Relaxed structures: Nb4Mo

In Nb4Mo, every Mo atom was replaced by V, Cr or W. Each began in the structure of Nb4Mo, and the atoms and the lattice relaxed within its symmetry.

Nb4Mo (I4/m), relaxed in PBEsol (VASP):
{"group": "I4/m", "cell": {"a": 7.264, "c": 3.22}, "sites": [["Mo", "2a", 0, 0, 0], ["Nb", "8h", 0.0968, 0.7055, 0.5]]}

Nb4V (I4/m), relaxed in PBEsol (VASP):
{"group": "I4/m", "cell": {"a": 7.188, "c": 3.217}, "sites": [["Nb", "8h", 0.0991, 0.7055, 0.5], ["V", "2a", 0, 0, 0]]}

Nb4W (I4/m), relaxed in r2SCAN (VASP):
{"group": "I4/m", "cell": {"a": 7.336, "c": 3.253}, "sites": [["Nb", "8h", 0.0979, 0.7049, 0.5], ["W", "2a", 0, 0, 0]]}
